Relaxed structures from a DFT study of the aqueous equilibrium [Cd(H2O)7]²⁺ + C2H8N2 ⇌ [Cd(C2H8N2)(H2O)4]²⁺ + 3 H2O; ligand, in any protonation state: ethylenediamine

They can include metastable forms and fragments. Learned potentials proposed many of the starting structures.

A dissolved species (2 C, 1 Cd, 16 H, 2 N and 4 O atoms, charge +2, singlet), relaxed in B3LYP-D4 in a continuum of water:
25
pbc="F F F"
Cd 0.175 -0.656 -0.331
N 0.312 0.326 1.775
C -0.478 1.572 1.722
C -0.221 2.327 0.419
N -0.592 1.506 -0.751
H 1.29 0.529 2
H -0.033 -0.294 2.51
H -0.248 2.234 2.573
H -1.543 1.3 1.788
H -0.776 3.279 0.439
H 0.851 2.568 0.337
H -1.608 1.495 -0.873
H -0.199 1.896 -1.609
O 0.976 -2.836 0.122
O -0.034 -1.461 -2.546
O -1.979 -1.621 0.146
O 2.463 -0.218 -0.918
H 1.875 -2.832 0.488
H 0.435 -3.291 0.788
H -0.793 -1.079 -3.018
H -0.176 -2.421 -2.577
H -2.517 -1.008 0.673
H -2.498 -1.777 -0.66
H 2.579 -0.197 -1.882
H 2.739 0.662 -0.615

A dissolved species (2 C, 1 Cd, 14 H, 2 N and 3 O atoms, charge +2, singlet), relaxed in B3LYP-D4 in a continuum of water:
22
pbc="F F F"
Cd 0.476 0.069 -0.611
N -0.434 -1.511 0.787
C -1.555 -0.872 1.508
C -1.189 0.547 1.94
N -0.838 1.38 0.771
H 0.28 -1.835 1.444
H -0.752 -2.336 0.274
H -1.845 -1.456 2.395
H -2.42 -0.841 0.827
H -2.03 0.979 2.505
H -0.314 0.517 2.608
H -1.681 1.67 0.269
H -0.36 2.235 1.061
O 2.398 1.361 -0.498
O 1.922 -1.434 -1.693
O -0.46 0.657 -2.65
H 1.472 -2.247 -1.976
H 0.092 1.294 -3.134
H 2.31 2.122 0.1
H -0.548 -0.104 -3.247
H 3.17 0.869 -0.173
H 2.307 -1.063 -2.504

A dissolved species (2 C, 1 Cd, 20 H, 2 N and 6 O atoms, charge +2, singlet), relaxed in B3LYP-D4 in a continuum of water:
31
pbc="F F F"
Cd -0.109 0.934 0.318
N -0.292 -2.358 -1.646
C 0.993 -2.211 -0.942
C 0.829 -2.234 0.571
N -0.143 -1.235 1.07
H -0.125 -2.46 -2.65
H -0.766 -3.217 -1.353
H 1.709 -3.008 -1.21
H 1.441 -1.255 -1.253
H 0.522 -3.243 0.898
H 1.805 -2.021 1.03
H -0.074 -1.183 2.089
H -1.096 -1.555 0.882
O 2.256 1.089 0.916
O 1.121 1.311 -1.737
O -2.557 1.019 1.01
O -0.068 1.74 2.624
O -0.575 3.198 -0.095
O -1.613 -0.019 -1.395
H 2.799 0.586 0.287
H 2.424 0.672 1.776
H 1.687 2.098 -1.683
H 0.522 1.485 -2.48
H -2.773 0.41 1.734
H -2.781 0.533 0.195
H -0.902 2.185 2.844
H 0.618 2.41 2.771
H -1.439 3.455 0.266
H -0.631 3.39 -1.046
H -1.596 0.421 -2.257
H -1.184 -0.935 -1.538

A dissolved species (2 C, 1 Cd, 12 H, 2 N and 2 O atoms, charge +2, singlet), relaxed in B3LYP-D4 in a continuum of water:
19
pbc="F F F"
Cd 0.217 0.19 1.013
N -1.37 0.822 -0.478
C -1.272 -0.126 -1.613
C 0.186 -0.41 -1.967
N 0.914 -0.975 -0.808
H -2.309 0.813 -0.074
H -1.194 1.78 -0.791
H -1.789 0.269 -2.501
H -1.773 -1.059 -1.315
H 0.222 -1.095 -2.828
H 0.689 0.526 -2.256
H 0.693 -1.968 -0.69
H 1.925 -0.914 -0.945
O 1.558 1.653 2.092
O -0.417 -0.839 2.922
H 1.576 2.533 1.677
H 0.244 -0.774 3.633
H 2.486 1.363 2.117
H -0.587 -1.79 2.812

A dissolved species (2 C, 1 Cd, 14 H, 2 N and 3 O atoms, charge +2, singlet), relaxed in B3LYP-D4 in a continuum of water:
22
pbc="F F F"
Cd 0.724 0.207 0.04
N -0.813 -1.375 0.736
C -2.154 -0.83 0.44
C -2.177 -0.155 -0.93
N -1.192 0.946 -0.995
H -0.659 -2.251 0.228
H -0.718 -1.592 1.73
H -2.399 -0.093 1.221
H -2.924 -1.618 0.466
H -3.196 0.208 -1.137
H -1.915 -0.887 -1.71
H -1.548 1.776 -0.514
H -1.016 1.223 -1.962
O 2.232 -1.227 -0.983
O 2.084 1.893 -0.863
O 1.536 0.812 2.12
H 2.976 1.914 -0.479
H 2.469 1.081 2.108
H 3.122 -0.847 -1.076
H 2.359 -2.062 -0.503
H 1.484 0.095 2.774
H 1.724 2.783 -0.712

A dissolved species (2 C, 1 Cd, 18 H, 2 N and 5 O atoms, charge +2, singlet), relaxed in B3LYP-D4 in a continuum of water:
28
pbc="F F F"
Cd 0.929 -0.076 0.452
N -0.811 1.309 -0.107
C -1.569 1.162 -1.372
C -1.924 -0.278 -1.718
N -2.614 -0.975 -0.618
H -0.457 2.267 -0.044
H -1.446 1.207 0.689
H -2.491 1.767 -1.316
H -0.955 1.571 -2.187
H -1.008 -0.842 -1.953
H -2.532 -0.251 -2.639
H -3.405 -0.422 -0.278
H -3.012 -1.851 -0.962
O 1.584 -0.947 -1.647
O 2.632 1.552 0.104
O 2.657 -1.434 1.306
O -0.593 -1.784 0.942
O 0.822 0.648 2.749
H -0.045 0.451 3.139
H -1.445 -1.489 0.455
H 3.237 1.617 0.86
H 2.924 -1.147 2.195
H 1.146 -1.791 -1.846
H 0.915 1.612 2.828
H -0.813 -1.795 1.886
H 2.27 2.447 -0.005
H 2.535 -1.141 -1.684
H 3.467 -1.384 0.772

A dissolved species (2 C, 1 Cd, 18 H, 2 N and 5 O atoms, charge +2, singlet), relaxed in B3LYP-D4 in a continuum of water:
28
pbc="F F F"
Cd -0.021 0.814 0.749
N 1.34 -0.785 -0.293
C 0.752 -2.134 -0.444
C -0.141 -2.275 -1.668
N -1.239 -1.266 -1.731
H 1.734 -0.463 -1.182
H 2.132 -0.839 0.352
H 0.186 -2.364 0.471
H 1.541 -2.897 -0.543
H -0.602 -3.27 -1.645
H 0.448 -2.192 -2.593
H -0.923 -0.406 -2.192
H -2.023 -1.621 -2.289
O 0.535 0.002 2.95
O -0.416 2.146 -1.232
O -1.877 -0.386 0.608
O 1.942 2.155 1.027
O -0.979 2.674 1.909
H 1.494 -0.004 3.101
H -1.253 1.909 -1.663
H 2.508 2.156 0.238
H -1.615 2.389 2.586
H -2.644 0.204 0.584
H 0.26 -0.922 3.062
H -1.618 -0.947 -0.724
H -1.495 3.229 1.302
H 1.713 3.088 1.171
H 0.263 2.006 -1.912

A dissolved species with 12 outer waters (2 C, 1 Cd, 40 H, 2 N and 16 O atoms, charge +2, singlet), relaxed in B3LYP-D4 in a continuum of water:
61
pbc="F F F"
Cd -0.527 0.513 -0.25
N -0.374 1.055 2.016
C -1.248 2.212 2.281
C -1.24 3.203 1.117
N -1.687 2.552 -0.129
H 0.606 1.285 2.2
H -0.624 0.265 2.617
H -0.951 2.742 3.2
H -2.271 1.838 2.432
H -1.874 4.066 1.377
H -0.218 3.579 0.953
H -2.698 2.402 -0.114
H -1.485 3.138 -0.941
O 0.799 -1.443 -0.223
O -0.795 0.337 -2.589
O -2.415 -0.946 -0.039
O 1.515 1.775 -0.654
H 1.697 -1.294 0.172
H 0.32 -2.104 0.336
H -0.669 1.218 -3.038
H -0.092 -0.271 -2.918
H -3.015 -0.675 0.701
H -2.925 -0.893 -0.883
H 2.149 1.276 -1.225
H 1.958 1.825 0.229
O 2.701 1.502 1.807
H 3.477 2.037 2.031
H 3.056 0.64 1.477
O -0.961 -2.912 1.195
H -1.149 -3.871 1.064
H -1.623 -2.41 0.666
O 3.26 0.2 -2.073
H 3.894 0.531 -2.726
H 2.662 -0.424 -2.55
O 5.068 -2.812 1.254
H 5.078 -3.558 0.634
H 5.995 -2.529 1.308
O -3.755 -0.349 2.251
H -3.03 -0.749 2.791
H -4.527 -0.914 2.405
O -3.381 -0.564 -2.558
H -3.51 -1.347 -3.114
H -2.458 -0.262 -2.74
O -0.534 2.755 -3.735
H -1.405 3.153 -3.888
H -0.09 3.34 -3.069
O 0.863 4.135 -1.839
H 0.329 4.654 -1.218
H 1.126 3.324 -1.336
O -1.528 -1.444 3.438
H -1.284 -2.097 2.737
H -1.579 -1.947 4.264
O 3.325 -0.812 0.525
H 3.976 -1.52 0.748
H 3.538 -0.505 -0.383
O 1.247 -1.459 -2.892
H 1.273 -2.296 -3.379
H 1.071 -1.686 -1.945
O -1.38 -5.622 0.896
H -2.178 -5.938 1.35
H -1.501 -5.898 -0.026

A dissolved species with 12 outer waters (2 C, 1 Cd, 42 H, 2 N and 17 O atoms, charge +2, singlet), relaxed in B3LYP-D4 in a continuum of water:
64
pbc="F F F"
Cd -0.576 -0.216 0.193
N -1.444 -0.296 -1.982
C -0.552 -1.127 -2.806
C -0.072 -2.35 -2.028
N 0.643 -1.94 -0.808
H -1.494 0.654 -2.355
H -2.393 -0.673 -1.969
H -1.044 -1.459 -3.735
H 0.316 -0.513 -3.093
H -0.937 -2.962 -1.729
H 0.564 -2.969 -2.683
H 0.79 -2.739 -0.191
H 1.571 -1.583 -1.04
O 1.11 1.341 -0.574
O -2.607 1.012 0.652
O 2.331 -0.799 2.313
O -1.42 -1.853 1.716
O 0.086 0.811 2.24
H 1.944 0.832 -0.676
H 0.804 1.693 -1.446
H -2.416 1.945 0.379
H -2.705 0.999 1.625
H 1.893 -1.679 2.376
H 1.582 -0.167 2.391
H -2.058 -2.414 1.202
H -0.658 -2.425 1.978
H 0.211 1.776 2.067
H -0.687 0.721 2.84
O -2.351 0.146 3.309
H -2.741 -0.02 4.18
H -2.147 -0.733 2.911
O 3.303 -0.341 -0.165
H 4.13 0.157 -0.074
H 2.982 -0.496 0.768
O -3.234 -3.084 0.146
H -3.9 -3.616 0.608
H -3.708 -2.262 -0.137
O 2.18 -4.648 0.57
H 1.611 -5.026 -0.119
H 2.815 -4.06 0.088
O -4.337 -0.701 -0.625
H -3.808 -0.016 -0.149
H -5.256 -0.549 -0.361
O 0.791 4.514 -4.13
H 1.398 5.097 -3.645
H 0.137 5.117 -4.518
O -1.743 3.416 -0.257
H -2.262 4.232 -0.204
H -0.955 3.55 0.331
O 0.874 -3.184 2.437
H 1.32 -3.783 1.781
H 0.882 -3.66 3.281
O 3.995 -3 -0.672
H 3.779 -2.045 -0.551
H 4.014 -3.133 -1.632
O -0.327 2.521 -2.542
H -0.873 2.946 -1.845
H 0.044 3.257 -3.079
O 0.522 3.283 1.221
H 0.965 2.731 0.536
H 1.168 3.97 1.51
O 2.258 5.233 2.106
H 2.733 5.693 1.395
H 2.96 4.875 2.672
